Relaxed surfaces of Bi2Ga4O9 (Pbam)

Miller indices refer to the conventional cell with roughly a = 7.9 Å, b = 8.3 Å, c = 5.9 Å. A slab's termination, or an adsorbate's site, needn't be the most stable one. Unless it was free, the lattice is the bulk crystal's, which may come from another functional.

A (001) slab (8 Bi, 16 Ga and 36 O atoms), relaxed in r2SCAN with the first 30 atoms held:
60
Lattice="7.9647 0 0 0 8.3105 0 0 0 24.8434" pbc="T T F"
O 1.173 0.569 8.926
Bi 5.374 1.415 8.926
Bi 1.392 2.74 8.926
O 5.156 3.586 8.926
O 2.809 4.725 8.926
Bi 6.573 5.571 8.926
Bi 2.59 6.895 8.926
O 6.791 7.741 8.926
O 6.928 1.721 10.363
O 2.946 2.434 10.363
O 5.019 5.876 10.363
O 1.037 6.59 10.363
Ga 0 0 10.451
Ga 3.982 4.155 10.451
O 3.982 0 11.879
O 1.052 0.77 11.879
Ga 2.794 1.357 11.879
Ga 6.776 2.799 11.879
O 5.035 3.385 11.879
O 0 4.155 11.879
O 2.93 4.925 11.879
Ga 1.189 5.512 11.879
Ga 5.171 6.954 11.879
O 6.913 7.541 11.879
Ga 0 0 13.306
Ga 3.982 4.155 13.306
O 6.928 1.721 13.394
O 2.946 2.434 13.394
O 5.019 5.876 13.394
O 1.037 6.59 13.394
O 1.01 0.966 5.891
O 4.998 3.189 5.893
O 2.96 5.057 5.882
O 6.942 7.409 5.883
Ga 2.695 1.188 6.258
Ga 6.683 2.965 6.259
Ga 1.291 5.329 6.27
Ga 5.273 7.137 6.269
O 3.946 8.277 6.446
O 7.93 4.19 6.459
Ga 0.005 0.008 7.19
Ga 3.989 4.146 7.187
O 5.048 5.775 7.441
O 1.065 6.69 7.444
O 6.915 1.637 7.468
O 2.931 2.521 7.46
O 1.205 0.635 14.784
O 5.186 3.521 14.788
O 2.777 4.791 14.785
O 6.759 7.678 14.785
Bi 5.458 1.342 14.917
Bi 1.474 2.812 14.916
Bi 6.487 5.499 14.92
Bi 2.509 6.968 14.914
Ga 0.001 0 16.159
Ga 3.979 4.156 16.16
O 6.938 1.463 16.454
O 2.947 2.697 16.461
O 5.009 5.616 16.461
O 1.028 6.847 16.452

A (001) slab (8 Bi, 16 Ga and 36 O atoms), relaxed in r2SCAN with the first 24 atoms held:
60
Lattice="7.9647 0 0 0 8.3105 0 0 0 24.8434" pbc="T T F"
O 1.01 0.966 5.891
O 4.998 3.189 5.893
O 2.96 5.057 5.882
O 6.942 7.409 5.883
Ga 2.695 1.188 6.258
Ga 6.683 2.965 6.259
Ga 1.291 5.329 6.27
Ga 5.273 7.137 6.269
O 3.946 8.277 6.446
O 7.93 4.19 6.459
Ga 0.005 0.008 7.19
Ga 3.989 4.146 7.187
O 5.048 5.775 7.441
O 1.065 6.69 7.444
O 6.915 1.637 7.468
O 2.931 2.521 7.46
O 1.173 0.569 8.926
Bi 5.374 1.415 8.926
Bi 1.392 2.74 8.926
O 5.156 3.586 8.926
O 2.809 4.725 8.926
Bi 6.573 5.571 8.926
Bi 2.59 6.895 8.926
O 6.791 7.741 8.926
O 6.934 1.738 10.349
O 5.007 5.896 10.346
O 1.024 6.569 10.343
O 2.953 2.418 10.35
Ga 3.981 4.156 10.4
Ga 7.964 8.31 10.399
O 1.053 0.78 11.824
O 5.033 3.374 11.827
O 2.928 4.938 11.826
O 6.911 7.528 11.825
Ga 2.793 1.368 11.899
Ga 6.776 2.79 11.897
Ga 1.185 5.522 11.895
Ga 5.168 6.946 11.896
O 3.983 0.004 11.97
O 7.962 4.157 11.957
Ga 0 0 13.216
Ga 3.98 4.156 13.217
O 6.897 1.665 13.393
O 2.909 2.494 13.394
O 5.05 5.819 13.391
O 1.069 6.647 13.393
O 1.208 0.656 14.743
O 5.188 3.497 14.744
O 2.775 4.814 14.747
O 6.756 7.654 14.742
Bi 5.436 1.318 14.92
Bi 1.453 2.835 14.931
Bi 6.509 5.476 14.922
Bi 2.528 6.993 14.923
Ga 7.964 -0.001 16.094
Ga 3.983 4.156 16.098
O 6.929 1.449 16.43
O 2.945 2.712 16.443
O 5.021 5.601 16.439
O 1.034 6.861 16.432

A (001) slab (8 Bi, 16 Ga and 36 O atoms), relaxed in r2SCAN with the first 20 atoms held:
60
Lattice="7.9647 0 0 0 8.3105 0 0 0 24.8434" pbc="T T F"
O 6.938 1.463 5.889
O 2.947 2.697 5.882
O 5.009 5.616 5.883
O 1.028 6.847 5.892
Ga 0.001 0 6.185
Ga 3.979 4.156 6.183
Bi 5.458 1.342 7.427
Bi 1.474 2.812 7.428
Bi 6.487 5.499 7.423
Bi 2.509 6.968 7.429
O 1.205 0.635 7.56
O 5.186 3.521 7.556
O 2.777 4.791 7.558
O 6.759 7.678 7.559
O 6.928 1.721 8.949
O 2.946 2.434 8.949
O 5.019 5.876 8.949
O 1.037 6.59 8.949
Ga 0 0 9.037
Ga 3.982 4.155 9.037
O 3.985 0.002 10.479
O 1.054 0.753 10.472
Ga 2.785 1.349 10.452
Ga 6.768 2.806 10.454
O 5.038 3.403 10.47
O 0.003 4.153 10.494
O 2.928 4.912 10.47
Ga 1.197 5.507 10.456
Ga 5.18 6.96 10.454
O 6.911 7.554 10.471
Ga 3.982 4.159 11.932
Ga 0 8.308 11.933
O 6.944 1.719 11.958
O 2.964 2.436 11.955
O 5 5.878 11.96
O 1.02 6.588 11.964
Bi 5.32 1.381 13.299
Bi 1.343 2.772 13.301
Bi 6.626 5.533 13.305
Bi 2.647 6.934 13.305
O 1.19 0.607 13.427
O 5.173 3.547 13.426
O 2.792 4.768 13.431
O 6.777 7.698 13.432
O 6.85 1.582 14.808
O 2.88 2.565 14.81
O 5.102 5.734 14.829
O 1.129 6.738 14.831
Ga 0.002 0.004 15.147
Ga 3.99 4.148 15.153
O 7.95 4.171 15.609
O 3.962 8.291 15.638
Ga 2.682 1.171 15.945
Ga 6.674 2.981 15.941
Ga 1.306 5.314 15.933
Ga 5.287 7.15 15.94
O 1.021 0.965 16.416
O 5.02 3.206 16.424
O 2.948 5.059 16.433
O 6.935 7.394 16.429

A (001) slab with H added as an adsorbate (8 Bi, 16 Ga, 1 H and 36 O atoms, net moment 1 μB), relaxed in r2SCAN with the first 24 atoms held:
61
Lattice="7.9647 0 0 0 8.3105 0 0 0 24.8434" pbc="T T F"
O 1.01 0.966 5.891
O 4.998 3.189 5.893
O 2.96 5.057 5.882
O 6.942 7.409 5.883
Ga 2.695 1.188 6.258
Ga 6.683 2.965 6.259
Ga 1.291 5.329 6.27
Ga 5.273 7.137 6.269
O 3.946 8.277 6.446
O 7.93 4.19 6.459
Ga 0.005 0.008 7.19
Ga 3.989 4.146 7.187
O 5.048 5.775 7.441
O 1.065 6.69 7.444
O 6.915 1.637 7.468
O 2.931 2.521 7.46
O 1.173 0.569 8.926
Bi 5.374 1.415 8.926
Bi 1.392 2.74 8.926
O 5.156 3.586 8.926
O 2.809 4.725 8.926
Bi 6.573 5.571 8.926
Bi 2.59 6.895 8.926
O 6.791 7.741 8.926
O 6.958 1.748 10.347
O 5.023 5.867 10.343
Ga 0.001 0.002 10.415
O 2.927 2.446 10.356
Ga 3.978 4.157 10.386
O 1.021 6.575 10.361
O 4.026 0.034 11.566
O 5.037 3.374 11.817
O 2.922 4.951 11.812
O 6.91 7.538 11.841
O 1.058 0.753 11.887
Ga 2.8 1.335 11.853
Ga 6.787 2.8 11.889
Ga 1.177 5.538 11.918
Ga 5.165 6.963 11.852
O 0.019 4.149 12.037
Ga 3.99 4.181 13.183
Ga 7.927 8.297 13.268
O 6.895 1.679 13.392
O 2.952 2.409 13.388
O 5.057 5.867 13.37
O 1.016 6.639 13.447
O 2.777 4.8 14.631
O 5.164 3.562 14.707
Bi 5.317 1.406 14.825
Bi 2.64 7.016 14.83
O 6.712 7.716 14.774
Bi 1.457 2.808 14.862
Bi 6.489 5.548 14.941
O 1.134 0.596 14.974
Ga 3.937 4.209 16.052
Ga 7.718 0.189 16.21
O 6.698 1.667 16.393
O 2.919 2.761 16.416
O 4.938 5.677 16.396
O 0.15 7.104 17.266
H 7.664 7.098 18.114

A (001) slab with H added as an adsorbate (8 Bi, 16 Ga, 1 H and 36 O atoms, net moment 1 μB), relaxed in r2SCAN with the first 20 atoms held:
61
Lattice="7.9647 0 0 0 8.3105 0 0 0 24.8434" pbc="T T F"
O 6.938 1.463 5.889
O 2.947 2.697 5.882
O 5.009 5.616 5.883
O 1.028 6.847 5.892
Ga 0.001 0 6.185
Ga 3.979 4.156 6.183
Bi 5.458 1.342 7.427
Bi 1.474 2.812 7.428
Bi 6.487 5.499 7.423
Bi 2.509 6.968 7.429
O 1.205 0.635 7.56
O 5.186 3.521 7.556
O 2.777 4.791 7.558
O 6.759 7.678 7.559
O 6.928 1.721 8.949
O 2.946 2.434 8.949
O 5.019 5.876 8.949
O 1.037 6.59 8.949
Ga 0 0 9.037
Ga 3.982 4.155 9.037
O 7.927 4.189 10.437
O 3.995 0.013 10.523
O 1.063 0.75 10.465
Ga 2.79 1.359 10.463
Ga 6.767 2.809 10.452
O 5.029 3.397 10.475
O 2.923 4.904 10.476
Ga 1.192 5.509 10.459
Ga 5.174 6.958 10.457
O 6.907 7.55 10.464
O 6.951 1.714 11.944
Ga 3.977 4.161 11.934
Ga 7.958 8.309 11.905
O 2.968 2.425 11.986
O 5.007 5.877 11.969
O 1.015 6.59 11.964
Bi 5.312 1.384 13.289
Bi 6.657 5.507 13.27
Bi 2.641 6.967 13.339
O 1.164 0.574 13.426
Bi 1.377 2.742 13.391
O 5.182 3.549 13.423
O 6.763 7.686 13.433
O 2.829 4.776 13.457
O 6.925 1.641 14.766
O 1.054 6.653 14.779
O 2.843 2.566 14.898
O 5.258 5.659 14.913
Ga 0.021 8.303 15.012
Ga 3.963 4.175 15.107
O 4.002 8.3 15.424
O 0.007 4.13 15.814
Ga 6.611 3.015 15.904
Ga 5.345 7.215 15.853
Ga 1.324 5.3 15.951
O 1.238 0.824 16.327
Ga 3.151 1.403 16.353
O 4.932 3.088 16.369
O 2.993 5.147 16.404
O 6.963 7.577 16.428
H 0.926 0.488 17.175
